Relaxed point defects in YNi9Si3 (C2/m)

Each is one defect in a periodic cell, named by the atoms that it adds and removes. Nearby atoms may have rearranged, and its site needn't be the most stable one. Unless it was free, the lattice is the bulk crystal's, which may come from another functional.

One interstitial He atom (HeNi9Si3Y), relaxed in r2SCAN with the lattice free:
14
Lattice="4.8279 -0.0018 0.0155 -7.036 0.0054 5.6155 -7.2428 -5.9196 -0.0202" pbc="T T T"
He -3.931 -5.794 0.041
Ni -4.782 -4.284 1.368
Ni -2.367 -1.381 1.374
Ni -2.36 -3.74 1.878
Ni 0.054 -1.926 1.885
Si -10.645 -5.791 2.82
Ni -8.23 -5.791 2.776
Ni -4.55 -3.758 3.716
Ni -6.965 -1.903 3.707
Ni -6.971 -4.262 4.218
Ni -4.557 -1.398 4.225
Y -13.826 -5.788 5.565
Si -5.728 -2.867 5.615
Si -8.142 -2.792 5.607
